Relaxed surfaces of Li2Ga3Cu (P3m1)

Miller indices refer to the conventional cell with roughly a = 4.3 Å, c = 10.5 Å. A slab's termination, or an adsorbate's site, needn't be the most stable one. Unless it was free, the lattice is the bulk crystal's, which may come from another functional.

A (0001) slab (2 Cu, 6 Ga and 4 Li atoms), relaxed in r2SCAN with the first 5 atoms held:
12
Lattice="4.2611 0 0 -2.1306 3.6903 0 0 0 24.0601" pbc="T T F"
Li 0 0 9.917
Ga 0 2.46 10.964
Cu 2.131 1.23 11.598
Ga 0 0 12.575
Li 0 2.46 13.544
Li 0 0 7.007
Ga 2.131 1.23 8.281
Ga 0 2.46 8.274
Ga 2.131 1.23 14.657
Cu 0 0 15.141
Ga 0 2.46 16.183
Li 2.131 1.23 17.337

A (0001) slab (2 Cu, 6 Ga and 4 Li atoms), relaxed in r2SCAN with the first 6 atoms held:
12
Lattice="4.2611 0 0 -2.1306 3.6903 0 0 0 24.0601" pbc="T T F"
Li 0 0 5.757
Ga 2.131 1.23 7.031
Ga 0 2.46 7.024
Li 0 0 8.667
Ga 0 2.46 9.714
Cu 2.131 1.23 10.348
Ga 0 0 11.206
Li 0 2.46 12.297
Ga 2.131 1.23 13.397
Cu 0 0 13.793
Ga 0 2.46 14.911
Li 2.131 1.23 16.083

A (0001) slab (2 Cu, 6 Ga and 4 Li atoms), relaxed in r2SCAN with the first 6 atoms held:
12
Lattice="4.2611 0 0 -2.1306 3.6903 0 0 0 24.0601" pbc="T T F"
Li 2.131 1.23 5.473
Ga 0 2.46 6.628
Cu 0 0 7.669
Ga 2.131 1.23 8.153
Li 0 2.46 9.266
Ga 0 0 10.235
Cu 2.131 1.23 10.821
Ga 0 2.46 11.771
Li 0 0 12.982
Ga 0 2.46 14.448
Ga 2.131 1.23 14.702
Li 0 0 15.846

A (0001) slab with H2O added as an adsorbate (6 Cu, 18 Ga, 2 H, 12 Li and 1 O atoms), relaxed in r2SCAN with the first 18 atoms held:
39
Lattice="0 7.3805 0 -6.3917 3.6903 0 0 0 24.0601" pbc="T T F"
Li 0 0 5.757
Li -2.131 3.69 5.757
Li -4.261 7.381 5.757
Ga -2.131 1.23 7.031
Ga -4.261 2.46 7.024
Ga 0 2.46 7.024
Ga -4.261 4.92 7.031
Ga 0 4.92 7.031
Ga -2.131 6.15 7.024
Li 0 0 8.667
Li -2.131 3.69 8.667
Li -4.261 7.381 8.667
Ga -4.261 2.46 9.714
Ga 0 2.46 9.714
Ga -2.131 6.15 9.714
Cu -2.131 1.23 10.348
Cu -4.261 4.92 10.348
Cu 0 4.92 10.348
Ga -4.266 7.462 11.249
Ga -2.063 3.651 11.252
Ga -0.068 7.337 11.257
Li -4.259 2.662 12.335
Li -6.223 6.045 12.301
Li -2.308 6.058 12.304
Ga -2.132 1.244 13.201
Ga -6.391 8.619 13.158
Cu -2.104 3.693 13.792
Cu -4.264 7.417 13.777
Cu -0.033 7.369 13.808
Ga -4.272 4.915 13.909
Ga -0.029 2.556 14.886
Ga -2.125 6.21 14.895
Ga -4.215 9.805 14.959
Li -0.031 5.038 15.886
Li -2.005 1.249 15.962
Li -4.339 6.299 16.534
H -4.326 3.974 17.159
H -2.991 4.648 17.386
O -3.93 4.746 17.608

A (0001) slab with H2O added as an adsorbate (6 Cu, 18 Ga, 2 H, 12 Li and 1 O atoms), relaxed in r2SCAN with the first 18 atoms held:
39
Lattice="0 7.3805 0 -6.3917 3.6903 0 0 0 24.0601" pbc="T T F"
Li 0 0 5.757
Li -2.131 3.69 5.757
Li -4.261 7.381 5.757
Ga -2.131 1.23 7.031
Ga -4.261 2.46 7.024
Ga 0 2.46 7.024
Ga -4.261 4.92 7.031
Ga 0 4.92 7.031
Ga -2.131 6.15 7.024
Li 0 0 8.667
Li -2.131 3.69 8.667
Li -4.261 7.381 8.667
Ga -4.261 2.46 9.714
Ga 0 2.46 9.714
Ga -2.131 6.15 9.714
Cu -2.131 1.23 10.348
Cu -4.261 4.92 10.348
Cu 0 4.92 10.348
Ga -2.129 3.692 11.182
Ga -4.264 7.382 11.181
Ga -6.391 11.067 11.214
Li -4.249 2.463 12.394
Li -6.391 6.142 12.385
Li -2.139 6.154 12.389
Cu -2.128 3.691 13.624
Cu -4.262 7.381 13.622
Cu -6.384 3.686 13.706
Ga -6.391 8.607 14.038
Ga -2.133 1.232 14.078
Ga -4.253 4.925 14.089
Ga -2.114 6.137 15.048
Ga -6.387 6.179 15.036
Ga -4.275 9.834 15.05
Li -2.144 3.657 16.191
Li -4.213 7.346 16.187
Li -0.241 0.211 16.422
H -5.073 10.12 17.459
O -5.814 10.487 17.998
H -6.301 9.709 18.291

A (0001) slab (6 Cu, 18 Ga and 12 Li atoms), relaxed in r2SCAN with the first 18 atoms held:
36
Lattice="0 7.3805 0 -6.3917 3.6903 0 0 0 24.0601" pbc="T T F"
Li 0 0 5.757
Li -2.131 3.69 5.757
Li -4.261 7.381 5.757
Ga -2.131 1.23 7.031
Ga -4.261 2.46 7.024
Ga 0 2.46 7.024
Ga -4.261 4.92 7.031
Ga 0 4.92 7.031
Ga -2.131 6.15 7.024
Li 0 0 8.667
Li -2.131 3.69 8.667
Li -4.261 7.381 8.667
Ga -4.261 2.46 9.714
Ga 0 2.46 9.714
Ga -2.131 6.15 9.714
Cu -2.131 1.23 10.348
Cu -4.261 4.92 10.348
Cu 0 4.92 10.348
Ga -4.261 7.477 11.179
Ga -2.037 3.629 11.282
Ga -0.093 7.319 11.282
Li -6.118 6.001 12.32
Li -2.403 6.001 12.321
Li -4.261 2.77 12.404
Ga -2.121 1.288 13.181
Ga -0.011 4.979 13.182
Cu -4.262 7.455 13.604
Cu -0.025 0.034 13.874
Cu -2.106 3.724 13.874
Ga -4.261 4.953 14.216
Ga -6.333 6.408 14.882
Ga -2.191 6.414 14.884
Ga -4.265 9.737 15.047
Li -1.862 1.485 15.977
Li -0.279 5.165 15.976
Li -4.263 7.19 16.284

A (0001) slab with NH3 added as an adsorbate (6 Cu, 18 Ga, 3 H, 12 Li and 1 N atoms), relaxed in r2SCAN with the first 18 atoms held:
40
Lattice="0 7.3805 0 -6.3917 3.6903 0 0 0 24.0601" pbc="T T F"
Li 0 0 5.757
Li -2.131 3.69 5.757
Li -4.261 7.381 5.757
Ga -2.131 1.23 7.031
Ga -4.261 2.46 7.024
Ga 0 2.46 7.024
Ga -4.261 4.92 7.031
Ga 0 4.92 7.031
Ga -2.131 6.15 7.024
Li 0 0 8.667
Li -2.131 3.69 8.667
Li -4.261 7.381 8.667
Ga -4.261 2.46 9.714
Ga 0 2.46 9.714
Ga -2.131 6.15 9.714
Cu -2.131 1.23 10.348
Cu -4.261 4.92 10.348
Cu 0 4.92 10.348
Ga -4.184 7.336 11.238
Ga -0.007 0.092 11.261
Ga -2.214 3.65 11.261
Li -0.005 2.695 12.303
Li -4.467 9.728 12.304
Li -1.936 6.038 12.355
Ga -2.12 1.226 13.164
Ga -4.252 4.913 13.163
Cu -4.229 7.361 13.745
Cu -6.384 3.721 13.82
Cu -2.154 3.667 13.82
Ga -0.009 4.925 13.982
Ga -6.29 6.102 14.888
Ga -4.169 9.775 14.888
Ga -2.176 6.176 15.002
Li -1.978 1.293 15.9
Li -4.24 4.756 15.898
Li -5.008 7.81 16.52
H -0.581 5.249 17.311
N -6.264 8.543 17.934
H -0.359 4.201 18.539
H -5.939 9.308 18.513

A (0001) slab with NH3 added as an adsorbate (6 Cu, 18 Ga, 3 H, 12 Li and 1 N atoms), relaxed in r2SCAN with the first 18 atoms held:
40
Lattice="0 7.3805 0 -6.3917 3.6903 0 0 0 24.0601" pbc="T T F"
Li 0 0 5.757
Li -2.131 3.69 5.757
Li -4.261 7.381 5.757
Ga -2.131 1.23 7.031
Ga -4.261 2.46 7.024
Ga 0 2.46 7.024
Ga -4.261 4.92 7.031
Ga 0 4.92 7.031
Ga -2.131 6.15 7.024
Li 0 0 8.667
Li -2.131 3.69 8.667
Li -4.261 7.381 8.667
Ga -4.261 2.46 9.714
Ga 0 2.46 9.714
Ga -2.131 6.15 9.714
Cu -2.131 1.23 10.348
Cu -4.261 4.92 10.348
Cu 0 4.92 10.348
Ga 0 0.098 11.22
Ga -2.214 3.633 11.27
Ga -4.178 7.324 11.27
Li -1.895 6.018 12.304
Li -4.496 9.709 12.303
Li 0.001 2.722 12.379
Ga -2.137 1.261 13.153
Ga -4.253 4.951 13.155
Cu 0.001 0.06 13.7
Cu -2.157 3.701 13.84
Cu -4.233 7.391 13.84
Ga 0 4.929 14.065
Ga -4.29 2.632 14.877
Ga -2.1 6.324 14.877
Ga -6.387 6.08 15.027
Li -2.314 1.395 15.892
Li -4.069 5.08 15.896
Li 0 6.818 16.488
H -6.387 8.258 17.331
N -6.376 9.077 17.942
H -5.546 8.986 18.518
H -0.79 5.292 18.552

A (0001) slab with NH3 added as an adsorbate (6 Cu, 18 Ga, 3 H, 12 Li and 1 N atoms), relaxed in r2SCAN with the first 18 atoms held:
40
Lattice="0 7.3805 0 -6.3917 3.6903 0 0 0 24.0601" pbc="T T F"
Li -2.131 1.23 5.473
Li -4.261 4.92 5.473
Li 0 4.92 5.473
Ga -4.261 2.46 6.628
Ga 0 2.46 6.628
Ga -2.131 6.15 6.628
Cu 0 0 7.669
Cu -2.131 3.69 7.669
Cu -4.261 7.381 7.669
Ga -2.131 1.23 8.153
Ga -4.261 4.92 8.153
Ga 0 4.92 8.153
Li -4.261 2.46 9.266
Li 0 2.46 9.266
Li -2.131 6.15 9.266
Ga 0 0 10.235
Ga -2.131 3.69 10.235
Ga -4.261 7.381 10.235
Cu -2.132 1.231 10.773
Cu -4.26 4.921 10.773
Cu 0 4.919 10.773
Ga -4.269 2.465 11.799
Ga 0 2.451 11.799
Ga -2.123 6.155 11.799
Li -2.131 3.69 13.04
Li -4.261 7.381 13.04
Li 0 0 13.088
Ga -4.259 2.459 14.46
Ga 0 2.462 14.46
Ga -2.132 6.149 14.46
Ga -2.129 1.229 14.808
Ga -4.263 4.919 14.808
Ga 0 4.922 14.808
Li -2.131 3.69 15.877
Li -4.261 7.381 15.877
Li 0 0 16.07
N 0 0 18.101
H -0.818 0.472 18.467
H -5.573 4.163 18.467
H 0 6.436 18.467
